Relaxed structures from a DFT study of the 180° domain wall on (21-30) in wurtzite Al0.833B0.167N

They can include metastable forms and reference structures, such as a clean host or a free molecule. Learned potentials proposed many of the starting structures, and made any amorphous part.

The alloy with the wall at one place (Al90B18N108), relaxed in r2SCAN+rVV10:
216
Lattice="9.6831 0 0 0 7.9943 0 -0.1597 2.7179 26.7747" pbc="T T T"
N 7.319 0.102 0.197
Al 9.211 0.196 0.302
N 2.504 0.219 0.393
Al 4.419 0.216 0.479
N 0.06 2.006 0.504
Al 6.845 1.857 0.641
Al 1.948 1.932 0.667
N 4.946 1.937 0.715
N 7.58 5.354 1.35
B 9.185 5.334 1.38
N 2.559 5.362 1.376
Al 4.404 5.394 1.443
N 0.057 6.873 1.595
Al 1.965 7.036 1.689
Al 6.834 7.025 1.689
N 4.958 7.116 1.929
Al 9.227 2.542 2.215
N 7.369 2.432 2.346
N 2.509 2.519 2.335
Al 4.383 2.474 2.374
N 0.02 4.349 2.507
Al 1.923 4.246 2.646
N 5.012 4.198 2.699
Al 6.862 4.225 2.654
N 2.771 7.625 3.331
Al 9.206 7.568 3.289
B 4.408 7.652 3.406
N 0.139 1.326 3.545
N 7.343 7.492 3.459
N 4.88 1.164 3.68
Al 2.03 1.321 3.662
Al 6.761 1.254 3.674
N 2.58 4.772 4.313
Al 9.178 4.868 4.263
Al 4.464 4.863 4.355
N 7.278 4.989 4.352
N 0.24 6.52 4.617
B 6.733 6.562 4.638
Al 2.107 6.514 4.651
N 5.027 6.685 4.698
N 7.344 1.911 5.311
Al 9.239 1.886 5.255
Al 4.374 1.817 5.385
N 2.52 1.906 5.365
N 0.072 3.648 5.559
Al 1.961 3.645 5.634
N 4.945 3.589 5.642
Al 6.799 3.669 5.62
N 7.319 7.012 6.074
Al 9.205 7.06 6.219
N 2.772 7.05 6.307
B 4.354 7.11 6.381
Al 6.719 0.715 6.621
N 0.184 0.753 6.615
Al 2.078 0.736 6.726
N 4.816 8.616 6.841
N 2.513 4.192 7.335
Al 4.37 4.17 7.296
N 7.321 4.192 7.326
Al 9.211 4.196 7.266
N 4.872 6.038 7.479
Al 6.758 5.95 7.512
N 0.122 5.933 7.568
Al 2 5.958 7.611
N 7.411 1.272 8.26
Al 9.28 1.306 8.275
N 2.642 1.214 8.511
B 4.257 1.289 8.477
N 4.84 2.803 8.59
N 0.119 3.045 8.595
Al 6.747 2.962 8.603
Al 1.989 3.005 8.661
N 7.376 6.526 9.201
Al 9.28 6.516 9.25
Al 4.333 6.616 9.216
N 2.476 6.688 9.286
N 0.378 8.201 9.608
B 2.002 8.163 9.642
Al 6.712 8.222 9.615
N 4.822 8.389 9.708
Al 4.377 3.512 10.303
N 2.535 3.647 10.302
N 7.306 3.571 10.296
Al 9.192 3.616 10.26
N 4.907 5.305 10.416
Al 6.81 5.335 10.501
Al 2.024 5.408 10.545
N 0.113 5.335 10.572
N 2.592 8.632 11.188
N 7.39 8.741 11.215
B 4.211 8.766 11.227
Al 9.27 8.755 11.204
Al 1.989 2.402 11.548
N 0.096 2.457 11.537
Al 6.721 2.377 11.631
N 4.819 2.301 11.704
Al 4.956 5.888 12.183
N 6.844 5.918 12.271
Al 0.254 5.956 12.304
N 2.203 6.108 12.277
N 4.345 7.67 12.425
B 2.742 7.558 12.517
N 9.318 7.602 12.64
Al 7.455 7.61 12.664
B 5.088 2.952 13.301
Al 0.114 3.07 13.27
N 1.987 3.088 13.264
N 6.78 2.918 13.434
N 4.552 4.524 13.448
Al 2.684 4.77 13.515
Al 7.4 4.716 13.572
N 9.285 4.806 13.594
N 2.185 8.064 14.099
Al 4.988 8.255 14.116
Al 0.261 8.228 14.208
N 6.888 8.352 14.314
N 4.508 2.033 14.384
Al 2.665 1.893 14.454
N 9.076 1.903 14.519
B 7.434 1.888 14.572
Al 4.997 5.314 15.136
N 6.862 5.4 15.203
N 2.148 5.532 15.167
Al 0.254 5.411 15.252
B 2.649 7.03 15.353
N 4.266 7.057 15.42
Al 7.489 7.092 15.635
N 9.38 7.157 15.672
N 6.992 2.385 16.075
N 2.006 2.497 16.083
Al 5.104 2.466 16.106
Al 0.121 2.482 16.162
Al 2.614 4.228 16.481
N 4.498 4.176 16.503
Al 7.44 4.219 16.529
N 9.299 4.229 16.527
B 0.375 7.819 16.828
N 1.903 7.608 16.861
Al 5.008 7.543 17.141
N 6.897 7.433 17.354
N 9.42 9.084 17.414
Al 2.585 9.306 17.391
N 4.462 9.295 17.409
Al 7.499 9.183 17.507
N 1.957 4.731 18.126
Al 0.078 4.806 18.246
Al 5.044 4.791 18.179
N 6.943 4.888 18.237
Al 2.413 6.487 18.386
N 4.289 6.471 18.45
B 7.531 6.445 18.631
N 9.111 6.475 18.802
N 2.042 9.808 19.088
Al 4.996 9.824 19.134
Al 0.187 9.7 19.17
N 6.896 9.822 19.165
N 9.278 3.457 19.448
Al 2.578 3.566 19.437
N 4.465 3.578 19.464
Al 7.425 3.587 19.525
N 6.858 6.913 19.995
N 1.74 6.961 20.071
Al 4.984 6.981 20.092
B 0.108 6.949 20.171
Al 7.49 8.607 20.502
Al 2.449 8.654 20.478
N 4.361 8.688 20.484
N 9.366 8.554 20.619
Al 0.149 4.061 21.108
N 2.013 4.088 21.113
Al 4.976 4.114 21.179
N 6.864 4.095 21.251
Al 2.492 5.848 21.416
Al 7.449 5.873 21.449
N 9.318 5.878 21.373
N 4.401 5.863 21.456
B 0.14 9.185 22.123
N 1.759 9.214 22.134
N 6.879 9.074 22.235
Al 5.003 9.208 22.158
N 9.319 2.77 22.397
Al 7.454 2.841 22.53
Al 2.502 2.926 22.463
N 4.405 2.937 22.502
N 1.95 6.402 23.094
Al 5.017 6.441 23.133
Al 0.089 6.459 23.096
N 6.949 6.585 23.166
N 9.129 8.223 23.294
B 7.503 8.166 23.369
Al 2.501 8.113 23.452
N 4.362 8.125 23.488
Al 0.092 3.515 24.122
N 1.942 3.522 24.125
Al 5.022 3.505 24.194
N 6.935 3.417 24.26
N 4.397 5.248 24.437
Al 2.505 5.251 24.428
Al 7.455 5.268 24.51
N 9.32 5.341 24.597
N 6.994 8.779 24.963
Al 0.022 8.62 25.081
N 1.875 8.683 25.091
Al 5.071 8.707 25.114
B 7.483 10.314 25.323
N 9.062 10.328 25.349
Al 2.524 10.358 25.418
N 4.397 10.366 25.49
N 1.812 5.849 26.048
B 0.185 5.855 26.087
Al 4.921 5.87 26.099
N 6.777 5.852 26.09
Al 2.445 7.536 26.405
Al 7.468 7.512 26.355
N 4.391 7.583 26.433
N 9.333 7.355 26.477

The alloy with the wall at one place (Al90B18N108), relaxed in r2SCAN+rVV10:
216
Lattice="9.6831 0 0 0 7.9943 0 -0.1597 2.7179 26.7747" pbc="T T T"
N 7.315 0.099 0.201
Al 9.207 0.193 0.307
N 2.501 0.216 0.398
Al 4.416 0.213 0.483
N 0.056 2.004 0.507
Al 6.842 1.855 0.644
Al 1.944 1.929 0.671
N 4.942 1.935 0.718
B 9.18 5.332 1.386
N 2.555 5.358 1.38
Al 4.401 5.391 1.446
N 7.576 5.351 1.355
N 0.053 6.87 1.599
Al 1.961 7.033 1.694
Al 6.83 7.022 1.694
N 4.954 7.112 1.932
Al 9.222 2.538 2.218
N 2.505 2.515 2.34
N 7.365 2.429 2.351
Al 4.378 2.471 2.378
N 0.016 4.346 2.512
Al 1.919 4.243 2.649
N 5.007 4.195 2.701
Al 6.858 4.222 2.66
N 2.766 7.621 3.337
Al 9.201 7.565 3.294
B 4.404 7.647 3.41
N 0.135 1.323 3.548
N 7.338 7.488 3.465
N 4.875 1.161 3.683
Al 2.026 1.317 3.667
Al 6.756 1.25 3.679
N 2.574 4.769 4.316
Al 9.172 4.864 4.269
Al 4.458 4.859 4.357
N 7.272 4.985 4.359
N 0.234 6.516 4.622
B 6.726 6.557 4.645
Al 2.103 6.51 4.658
N 5.022 6.679 4.701
N 7.338 1.907 5.317
Al 9.232 1.882 5.258
Al 4.368 1.812 5.389
N 2.515 1.901 5.371
N 0.063 3.644 5.567
Al 1.952 3.64 5.634
N 4.94 3.585 5.644
Al 6.794 3.665 5.629
N 7.311 7.005 6.083
Al 9.198 7.055 6.222
N 2.765 7.045 6.317
B 4.345 7.109 6.392
N 0.18 0.749 6.615
Al 6.71 0.71 6.626
Al 2.075 0.733 6.735
N 4.81 8.61 6.84
N 2.502 4.186 7.331
Al 4.358 4.168 7.294
N 7.313 4.187 7.338
Al 9.202 4.191 7.276
Al 6.746 5.946 7.526
N 4.86 6.033 7.492
N 0.112 5.929 7.573
Al 1.992 5.951 7.623
N 7.406 1.27 8.265
Al 9.274 1.302 8.273
N 2.641 1.21 8.531
B 4.251 1.293 8.503
N 4.832 2.812 8.593
N 0.108 3.036 8.606
Al 6.739 2.96 8.619
Al 1.979 3.006 8.663
N 7.351 6.516 9.22
Al 9.255 6.518 9.244
Al 4.328 6.619 9.229
N 2.459 6.675 9.304
B 1.994 8.147 9.639
N 0.375 8.206 9.597
Al 6.727 8.226 9.625
N 4.826 8.401 9.714
Al 4.358 3.538 10.287
N 7.283 3.546 10.326
Al 9.188 3.582 10.275
N 2.511 3.674 10.288
N 4.914 5.332 10.475
N 0.059 5.324 10.573
Al 6.789 5.328 10.551
Al 1.925 5.419 10.586
N 7.47 8.732 11.243
Al 9.337 8.743 11.236
N 2.589 8.583 11.273
B 4.25 8.727 11.286
Al 2.026 2.408 11.56
N 0.161 2.471 11.613
N 4.757 2.325 11.709
Al 6.684 2.369 11.693
Al 4.342 5.944 12.154
N 2.481 6.107 12.241
N 7.361 5.874 12.264
Al 9.242 5.888 12.261
N 4.925 7.722 12.347
B 1.955 7.546 12.486
N 0.326 7.569 12.493
Al 6.825 7.628 12.542
B 4.241 3.025 13.146
N 2.642 3.115 13.14
Al 9.189 3.038 13.243
N 7.322 2.891 13.367
N 4.817 4.554 13.384
Al 6.734 4.629 13.518
Al 2.037 4.822 13.506
N 0.135 4.74 13.587
Al 4.965 8.3 14.144
N 2.17 8.051 14.154
Al 0.278 8.168 14.239
N 6.93 8.346 14.309
N 4.491 2.049 14.38
Al 2.647 1.857 14.493
B 7.538 1.832 14.589
N 9.18 1.796 14.598
Al 4.884 5.337 15.146
N 6.808 5.391 15.19
N 2.182 5.551 15.23
Al 0.268 5.4 15.321
B 2.653 7.045 15.378
N 4.261 7.093 15.438
Al 7.475 7.066 15.608
N 9.365 7.12 15.69
N 7.01 2.375 16.05
N 2.007 2.515 16.089
Al 5.116 2.475 16.069
Al 0.144 2.467 16.191
Al 2.627 4.226 16.503
N 4.496 4.171 16.513
Al 7.426 4.215 16.502
N 9.283 4.207 16.538
N 1.896 7.618 16.884
B 0.361 7.804 16.86
Al 5.017 7.552 17.151
N 6.903 7.425 17.344
N 9.416 9.074 17.436
Al 2.594 9.312 17.398
N 4.473 9.309 17.399
Al 7.499 9.178 17.5
N 1.95 4.732 18.138
Al 5.051 4.794 18.181
N 6.947 4.885 18.227
Al 0.069 4.799 18.255
Al 2.411 6.489 18.393
N 4.289 6.473 18.451
B 7.529 6.448 18.617
N 9.116 6.48 18.794
N 2.044 9.814 19.093
Al 4.998 9.831 19.13
Al 0.186 9.698 19.18
N 6.896 9.82 19.16
Al 2.579 3.569 19.446
N 9.276 3.454 19.457
N 4.466 3.583 19.467
Al 7.423 3.585 19.521
N 6.858 6.911 19.988
N 1.74 6.964 20.078
Al 4.985 6.982 20.093
B 0.109 6.952 20.174
Al 7.488 8.606 20.499
Al 2.452 8.656 20.481
N 4.364 8.691 20.481
N 9.365 8.552 20.624
Al 0.148 4.061 21.114
N 2.012 4.09 21.121
Al 4.976 4.115 21.181
N 6.864 4.094 21.25
Al 2.492 5.849 21.421
Al 7.447 5.873 21.446
N 9.316 5.879 21.371
N 4.401 5.865 21.458
B 0.138 9.183 22.127
N 1.758 9.214 22.137
N 6.878 9.073 22.235
Al 5.002 9.209 22.158
N 9.318 2.769 22.402
Al 7.452 2.84 22.531
Al 2.501 2.925 22.469
N 4.404 2.937 22.504
N 1.948 6.401 23.098
Al 5.016 6.441 23.135
Al 0.087 6.458 23.097
N 6.948 6.584 23.166
N 9.128 8.222 23.297
B 7.502 8.164 23.369
Al 2.499 8.113 23.455
N 4.36 8.125 23.489
Al 0.09 3.513 24.127
N 1.94 3.52 24.129
Al 5.02 3.503 24.197
N 6.933 3.415 24.261
Al 2.502 5.25 24.432
N 4.395 5.248 24.439
Al 7.452 5.267 24.511
N 9.317 5.339 24.598
N 6.991 8.778 24.965
Al 0.02 8.618 25.085
N 1.873 8.681 25.094
Al 5.068 8.706 25.117
B 7.48 10.311 25.325
N 9.059 10.326 25.353
Al 2.521 10.357 25.423
N 4.394 10.365 25.493
N 1.809 5.846 26.051
N 6.774 5.849 26.092
B 0.182 5.853 26.09
Al 4.918 5.868 26.101
Al 2.441 7.533 26.408
Al 7.465 7.51 26.359
N 4.388 7.582 26.435
N 9.33 7.352 26.479

The alloy with the wall at one place (Al90B18N108), relaxed in r2SCAN+rVV10:
216
Lattice="9.6831 0 0 0 7.9943 0 -0.1597 2.7179 26.7747" pbc="T T T"
N 7.312 0.1 0.204
Al 9.204 0.193 0.309
N 2.499 0.217 0.402
Al 4.413 0.213 0.487
N 0.054 2.003 0.512
Al 6.84 1.855 0.649
Al 1.942 1.929 0.676
N 4.94 1.934 0.723
B 9.179 5.332 1.386
N 2.554 5.36 1.385
N 7.575 5.353 1.357
Al 4.399 5.392 1.45
N 0.052 6.871 1.601
Al 1.96 7.035 1.698
Al 6.829 7.024 1.697
N 4.954 7.114 1.937
Al 9.222 2.54 2.222
N 2.505 2.518 2.343
N 7.365 2.431 2.353
Al 4.379 2.473 2.381
N 0.016 4.348 2.515
Al 1.919 4.245 2.654
N 5.009 4.197 2.705
Al 6.859 4.224 2.662
N 2.768 7.624 3.34
Al 9.203 7.568 3.296
B 4.405 7.651 3.413
N 7.34 7.491 3.467
N 0.137 1.325 3.552
N 4.878 1.163 3.686
Al 2.028 1.32 3.671
Al 6.759 1.253 3.682
N 2.578 4.772 4.321
Al 9.176 4.867 4.271
Al 4.462 4.863 4.359
N 7.276 4.99 4.36
N 0.239 6.519 4.623
B 6.732 6.562 4.647
Al 2.106 6.513 4.661
N 5.025 6.684 4.708
N 7.344 1.911 5.318
Al 9.238 1.886 5.262
Al 4.374 1.817 5.39
N 2.52 1.906 5.373
N 0.071 3.648 5.569
Al 1.959 3.644 5.641
N 4.947 3.589 5.643
Al 6.801 3.669 5.628
N 7.319 7.012 6.083
Al 9.206 7.061 6.224
N 2.773 7.049 6.318
B 4.354 7.11 6.386
Al 6.72 0.716 6.628
N 0.187 0.754 6.62
Al 2.082 0.737 6.738
N 4.819 8.618 6.845
N 2.512 4.19 7.34
Al 4.368 4.171 7.292
N 7.325 4.193 7.334
Al 9.214 4.197 7.278
Al 6.756 5.95 7.521
N 4.871 6.035 7.485
N 0.124 5.935 7.572
Al 2.003 5.957 7.628
N 7.421 1.278 8.265
Al 9.29 1.308 8.281
N 2.655 1.217 8.524
B 4.266 1.291 8.479
N 4.847 2.815 8.585
N 0.125 3.043 8.609
Al 6.754 2.968 8.613
Al 1.996 3.009 8.676
N 7.363 6.522 9.212
Al 9.266 6.529 9.241
Al 4.34 6.616 9.22
N 2.474 6.677 9.307
N 0.388 8.21 9.609
Al 6.744 8.229 9.622
B 2.018 8.159 9.663
N 4.84 8.397 9.699
Al 4.371 3.536 10.277
N 7.309 3.561 10.316
Al 9.213 3.592 10.278
N 2.523 3.68 10.312
N 4.931 5.326 10.46
Al 6.808 5.341 10.547
N 0.066 5.343 10.572
Al 1.927 5.429 10.589
N 2.599 8.594 11.229
B 4.253 8.721 11.233
N 7.477 8.726 11.246
Al 9.362 8.745 11.248
Al 2.063 2.406 11.586
N 0.176 2.485 11.619
N 4.789 2.318 11.679
Al 6.709 2.376 11.653
Al 4.333 5.912 12.129
N 7.37 5.903 12.26
Al 9.262 5.906 12.262
N 2.467 6.084 12.256
N 4.899 7.7 12.322
B 1.942 7.533 12.594
N 0.318 7.598 12.586
Al 6.761 7.648 12.559
N 2.756 3.014 13.231
B 4.348 2.966 13.162
Al 9.186 3.038 13.266
N 7.312 2.89 13.368
N 4.84 4.547 13.372
Al 6.748 4.657 13.494
Al 2.071 4.768 13.516
N 0.146 4.739 13.568
Al 4.346 8.247 14.025
N 2.46 8.032 14.057
Al 9.214 8.258 14.169
N 7.243 8.366 14.245
N 4.999 1.997 14.299
Al 2.011 1.825 14.455
N 0.158 1.902 14.5
B 6.718 1.903 14.463
Al 4.907 5.319 15.142
N 6.817 5.38 15.181
N 2.17 5.543 15.227
Al 0.261 5.426 15.292
B 2.661 7.008 15.392
N 4.28 7.047 15.484
Al 7.425 7.044 15.649
N 9.332 7.133 15.676
N 6.922 2.372 16.038
Al 5.026 2.458 16.12
Al 0.204 2.51 16.225
N 2.103 2.531 16.164
Al 2.637 4.246 16.52
N 4.492 4.179 16.515
Al 7.406 4.188 16.488
N 9.271 4.222 16.524
N 1.887 7.621 16.842
B 0.37 7.845 16.77
Al 5.008 7.539 17.169
N 6.88 7.432 17.356
N 9.408 9.087 17.394
Al 2.602 9.297 17.422
N 4.459 9.28 17.439
Al 7.477 9.187 17.465
N 1.931 4.737 18.145
Al 5.044 4.789 18.189
N 6.938 4.875 18.223
Al 0.049 4.803 18.255
Al 2.389 6.49 18.398
N 4.269 6.463 18.464
B 7.527 6.429 18.647
N 9.088 6.46 18.828
N 2.023 9.799 19.104
Al 4.996 9.821 19.148
N 6.895 9.814 19.149
Al 0.168 9.683 19.173
Al 2.56 3.561 19.445
N 9.268 3.444 19.451
N 4.451 3.573 19.469
Al 7.416 3.578 19.52
N 6.839 6.901 20
N 1.724 6.959 20.084
Al 4.967 6.974 20.104
B 0.089 6.941 20.185
Al 2.437 8.65 20.492
Al 7.476 8.598 20.498
N 4.352 8.684 20.494
N 9.35 8.544 20.627
Al 0.137 4.053 21.113
N 2.001 4.082 21.123
Al 4.963 4.109 21.185
N 6.852 4.086 21.249
Al 2.478 5.842 21.425
N 9.306 5.868 21.387
N 4.388 5.856 21.467
Al 7.437 5.865 21.456
B 0.127 9.179 22.132
N 1.746 9.209 22.147
N 6.869 9.068 22.237
Al 4.993 9.204 22.167
N 9.308 2.764 22.404
Al 7.443 2.835 22.533
Al 2.491 2.921 22.473
N 4.395 2.932 22.51
N 1.94 6.398 23.104
Al 5.007 6.436 23.142
Al 0.079 6.453 23.106
N 6.938 6.579 23.172
N 9.118 8.217 23.301
B 7.494 8.16 23.372
Al 2.491 8.109 23.462
N 4.352 8.12 23.497
Al 0.082 3.511 24.129
N 1.933 3.518 24.134
Al 5.013 3.501 24.201
N 6.926 3.413 24.264
Al 2.496 5.247 24.437
N 4.388 5.244 24.447
Al 7.446 5.264 24.517
N 9.311 5.337 24.607
N 6.985 8.776 24.969
Al 0.014 8.616 25.089
N 1.867 8.68 25.1
Al 5.062 8.704 25.122
B 7.475 10.31 25.328
N 9.053 10.324 25.356
Al 2.516 10.355 25.427
N 4.389 10.363 25.498
N 1.805 5.846 26.056
N 6.77 5.849 26.097
B 0.177 5.851 26.096
Al 4.914 5.867 26.106
Al 2.437 7.533 26.413
Al 7.461 7.509 26.363
N 4.384 7.58 26.441
N 9.326 7.352 26.485
